Relaxed structures from a DFT study of the aqueous equilibrium [V(H2O)6]³⁺ ⇌ [V(OH)(H2O)5]²⁺ + H⁺

They can include metastable forms and fragments. Learned potentials proposed many of the starting structures.

A dissolved species (12 H, 6 O and 1 V atoms, charge +3, triplet), relaxed in B3LYP-D4 in a continuum of water:
19
pbc="F F F"
V 0.065 0.014 -0.117
O -0.737 -0.467 -1.903
O -0.56 -1.778 0.586
O -1.685 0.888 0.383
O 1.806 -0.856 -0.629
O 0.692 1.788 -0.838
O 0.893 0.506 1.663
H 0.057 2.448 -1.168
H 2.653 -0.569 -0.244
H 1.135 -0.183 2.308
H -0.861 -1.396 -2.166
H -1.509 -1.991 0.625
H -2.502 0.367 0.475
H 0.576 1.279 2.162
H 1.864 -1.811 -0.808
H -0.135 -2.179 1.365
H -1.462 0.055 -2.29
H -1.722 1.618 1.026
H 1.435 2.267 -0.429

A dissolved species (14 H, 7 O and 1 V atoms, charge +3, triplet), relaxed in B3LYP-D4 in a continuum of water:
22
pbc="F F F"
V -0.02 -0.055 0.037
O 1.056 -0.955 -1.5
O -0.62 -0.733 1.955
O -1.181 -1.77 -0.351
O -1.227 0.702 -1.487
O 1.216 1.577 -0.324
O 1.69 -0.792 1.042
O -1.133 1.477 0.982
H 1.952 -0.635 -1.706
H 0.609 -1.093 -2.354
H -0.422 -1.665 2.155
H -1.561 -0.604 2.169
H -2.039 -1.842 0.101
H -1.339 -2.033 -1.274
H -1.46 0.127 -2.235
H -0.964 1.558 -1.869
H 1.056 2.407 0.155
H 2.179 1.445 -0.345
H 2.556 -0.704 0.607
H 1.82 -0.48 1.955
H -0.802 1.812 1.834
H -1.367 2.259 0.453

A dissolved species (12 H, 6 O and 1 V atoms, charge +3, triplet), relaxed in B3LYP-D4 in a continuum of water:
19
pbc="F F F"
V 0.001 0 0.001
O -1.891 -0.696 -0.105
O 0.782 -1.801 -0.461
O 1.892 0.695 0.108
O -0.007 0.583 -1.93
O -0.78 1.798 0.463
O 0.009 -0.588 1.932
H 0.836 -0.785 2.405
H 0.299 -2.628 -0.291
H 0.626 0.223 -2.575
H -1.339 1.933 1.248
H -2.092 -1.639 0.028
H 2.525 0.35 0.762
H 1.336 -1.932 -1.25
H -0.304 2.628 0.284
H 2.096 1.635 -0.041
H -0.832 0.794 -2.402
H -0.628 -0.23 2.575
H -2.529 -0.34 -0.749

A dissolved species (14 H, 7 O and 1 V atoms, charge +3, triplet), relaxed in B3LYP-D4 in a continuum of water:
22
pbc="F F F"
V -0.026 -0.018 -0.014
O -1.099 -1.83 -0.098
O 1.142 -1.237 1.188
O -1.228 0.202 1.669
O -1.143 1.695 -0.548
O 1.121 1.542 0.762
O -0.722 -0.263 -2.007
O 1.779 -0.252 -1.102
H -2.033 -1.773 -0.366
H -1.08 -2.396 0.693
H 0.869 -1.448 2.097
H 2.1 -1.074 1.202
H -1.096 0.999 2.211
H -1.33 -0.544 2.283
H -1.979 1.525 -1.015
H -1.354 2.336 0.153
H 1.081 2.422 0.35
H 2.062 1.358 0.924
H -0.38 0.39 -2.643
H -0.532 -1.135 -2.396
H 2.035 0.517 -1.64
H 1.815 -1.016 -1.704

A dissolved species (14 H, 7 O and 1 V atoms, charge +3, triplet), relaxed in B3LYP-D4 in a continuum of water:
22
pbc="F F F"
V 0.016 0.063 -0.033
O -1.787 -0.397 -1.031
O -0.076 -1.998 0.271
O -1.404 0.189 1.486
O 1.436 -0.031 1.48
O 0.244 2.094 0.505
O -0.032 1.131 -1.867
O 1.758 -0.434 -1.115
H -1.717 -0.778 -1.923
H -2.452 -0.928 -0.56
H 0.752 -2.496 0.379
H -0.652 -2.534 -0.3
H -1.186 0.687 2.292
H -1.805 -0.648 1.779
H 2.002 -0.816 1.572
H 1.17 0.228 2.379
H -0.391 2.728 0.129
H 0.321 2.32 1.449
H 0.698 1.758 -2.013
H -0.852 1.627 -2.037
H 1.64 -0.61 -2.064
H 2.318 -1.155 -0.777

A dissolved species (12 H, 6 O and 1 V atoms, charge +3, triplet), relaxed in B3LYP-D4 in a continuum of water:
19
pbc="F F F"
V 0 0 0
O 0.932 -1.769 -0.286
O -0.674 -0.542 1.822
O -0.932 1.769 0.286
O -1.654 -0.849 -0.77
O 0.673 0.547 -1.82
O 1.656 0.846 0.771
H -1.898 1.819 0.399
H 0.817 1.48 -2.057
H -0.429 -0.056 2.628
H -1.68 -1.241 -1.66
H 0.639 -2.574 0.176
H 1.681 1.232 1.664
H -0.645 2.572 -0.184
H 1.897 -1.821 -0.398
H 0.431 0.063 -2.629
H 2.553 0.547 0.541
H -0.816 -1.475 2.061
H -2.551 -0.546 -0.543

A dissolved species (14 H, 7 O and 1 V atoms, charge +3, triplet), relaxed in B3LYP-D4 in a continuum of water:
22
pbc="F F F"
V 0.015 -0.009 -0.041
O -1.395 -1.511 -0.21
O -0.085 2.11 -0.198
O 1.232 -1.136 -1.296
O -1.332 0.671 1.423
O -0.811 0.29 -1.976
O 1.929 0.781 0.362
O 0.651 -1.289 1.492
H -1.84 -1.655 -1.062
H -2.027 -1.732 0.495
H 0.53 2.491 -0.85
H -0.962 2.468 -0.423
H 1.924 -1.677 -0.878
H 0.792 -1.707 -1.949
H -1.678 0.019 2.057
H -1.044 1.434 1.954
H -0.235 0.766 -2.6
H -1.661 0.765 -1.993
H 2.68 0.173 0.474
H 1.998 1.439 1.075
H -0.026 -1.712 2.047
H 1.346 -0.977 2.096

A dissolved species with 12 outer waters (36 H, 18 O and 1 V atoms, charge +3, triplet), relaxed in B3LYP-D4 in a continuum of water:
55
pbc="F F F"
V -0.088 0.591 0.062
O -1.854 -0.28 -0.295
O 0.887 -1.105 -0.461
O 1.715 1.46 0.39
O 0.008 1.216 -1.854
O -1.033 2.345 0.538
O -0.12 -0.005 1.968
H 0.573 -0.647 2.29
H 0.627 -1.991 -0.099
H 0.577 0.683 -2.461
H -1.849 2.281 1.108
H -2.104 -1.115 0.191
H 2.468 0.9 0.731
H 1.179 -1.165 -1.409
H -0.443 3.042 0.913
H 1.717 2.348 0.82
H -0.838 1.516 -2.306
H -0.981 -0.166 2.445
H -2.677 0.259 -0.462
O 3.639 -0.254 1.044
H 4.437 0.065 1.492
H 3.919 -0.476 0.122
O -2.354 -2.468 1.138
H -1.46 -2.892 1.137
H -2.981 -3.14 0.831
O -2.526 -0.479 2.992
H -2.638 -0.736 3.92
H -2.647 -1.297 2.455
O 1.743 -0.596 -2.902
H 1.684 -1.169 -3.704
H 2.688 -0.565 -2.634
O 1.841 -1.7 2.568
H 2.575 -1.281 2.057
H 2.162 -1.804 3.477
O -3.29 1.93 1.904
H -3.654 2.556 2.549
H -3.128 1.084 2.387
O 0.252 -3.272 0.989
H 0.858 -2.917 1.681
H 0.55 -4.174 0.798
O -2.276 2.124 -2.786
H -2.622 1.734 -3.604
H -2.932 1.893 -2.091
O 1.045 3.882 1.425
H 1.14 4.07 2.372
H 1.287 4.706 0.973
O -3.941 1.322 -0.674
H -4.817 0.932 -0.817
H -3.928 1.651 0.256
O 4.251 -0.651 -1.636
H 4.884 0.035 -1.905
H 4.704 -1.488 -1.829
O 1.559 -2.21 -5.113
H 1.371 -1.724 -5.932
H 0.839 -2.858 -5.045

A dissolved species with 12 outer waters (36 H, 18 O and 1 V atoms, charge +3, triplet), relaxed in B3LYP-D4 in a continuum of water:
55
pbc="F F F"
V 0.593 -0.155 -0.594
O -1.353 -0.649 -0.761
O 1.274 -2.009 -1.058
O 2.526 0.425 -0.471
O 0.584 0.319 -2.587
O -0.013 1.734 -0.163
O 0.565 -0.685 1.329
H 1.112 -1.458 1.647
H 0.842 -2.816 -0.661
H 1.043 -0.336 -3.17
H -0.755 1.851 0.494
H -1.768 -1.438 -0.321
H 3.142 -0.177 0.048
H 1.523 -2.175 -1.997
H 0.716 2.374 0.044
H 2.668 1.368 -0.196
H -0.33 0.465 -2.955
H -0.286 -0.667 1.854
H -1.845 -0.358 -1.568
O -4.315 2.257 0.035
H -4.964 2.903 0.36
H -4.823 1.445 -0.124
O -2.037 0.571 -3.034
H -2.535 0.305 -3.821
H -2.349 1.485 -2.784
O 1.981 -2.834 1.988
H 1.393 -3.453 1.495
H 1.989 -3.133 2.91
O 2.955 3.583 2.837
H 3.447 2.861 3.262
H 2.171 3.704 3.397
O 0.13 -3.97 0.317
H -0.004 -4.873 -0.008
H -0.765 -3.609 0.531
O 4.02 -1.332 0.806
H 3.38 -1.919 1.268
H 4.609 -0.996 1.499
O 1.864 -1.808 -3.704
H 1.428 -2.336 -4.393
H 2.793 -1.743 -3.977
O -2.208 -2.616 0.803
H -2.196 -2.004 1.577
H -3.095 -3.004 0.77
O 2.313 3 0.267
H 2.554 3.233 1.201
H 2.624 3.732 -0.288
O -2.773 2.998 -2.159
H -1.969 3.395 -1.79
H -3.335 2.793 -1.377
O -2.063 1.907 1.545
H -2.015 2.636 2.183
H -2.905 2.048 1.043
O -1.767 -0.586 2.588
H -1.997 0.335 2.304
H -1.774 -0.586 3.557

A dissolved species with 12 outer waters (36 H, 18 O and 1 V atoms, charge +3, triplet), relaxed in B3LYP-D4 in a continuum of water:
55
pbc="F F F"
V -0.147 0.105 0.258
O -2.107 -0.479 0.197
O 0.385 -1.697 -0.427
O 1.776 0.706 0.354
O -0.289 0.761 -1.667
O -0.72 1.903 0.894
O -0.009 -0.508 2.174
H 0.662 -1.202 2.415
H 0.226 -2.525 0.104
H 0.485 0.661 -2.283
H -1.526 1.994 1.483
H -2.351 -1.355 0.607
H 2.497 0.033 0.488
H 1.2 -1.809 -0.992
H -0.537 2.723 0.355
H 2.106 1.438 -0.236
H -1.126 0.547 -2.144
H -0.832 -0.63 2.723
H -2.551 -0.399 -0.679
O -2.819 1.826 2.487
H -2.814 2.435 3.241
H -2.731 0.927 2.878
O 1.867 -2.375 2.562
H 2.306 -2.509 3.416
H 2.564 -2.074 1.93
O -0.006 3.902 -0.711
H -0.049 4.818 -0.396
H -0.576 3.863 -1.523
O 2.605 -1.76 -1.89
H 2.766 -2.458 -2.543
H 2.506 -0.915 -2.394
O -2.347 -0.775 3.42
H -2.399 -1.03 4.354
H -2.617 -1.566 2.897
O -2.8 0.057 -2.4
H -3.464 0.737 -2.593
H -2.97 -0.659 -3.033
O -2.576 -2.739 1.534
H -3.278 -3.366 1.306
H -1.722 -3.231 1.469
O -0.045 -3.754 1.209
H 0.161 -4.663 0.942
H 0.673 -3.471 1.825
O 2.404 2.722 -1.269
H 3.167 3.288 -1.079
H 1.595 3.272 -1.109
O 3.52 -1.305 0.639
H 4.47 -1.149 0.758
H 3.399 -1.607 -0.292
O 2.016 0.663 -3.022
H 2.08 0.86 -3.969
H 2.322 1.472 -2.547
O -1.576 3.604 -2.907
H -1.239 4.037 -3.707
H -1.533 2.655 -3.106
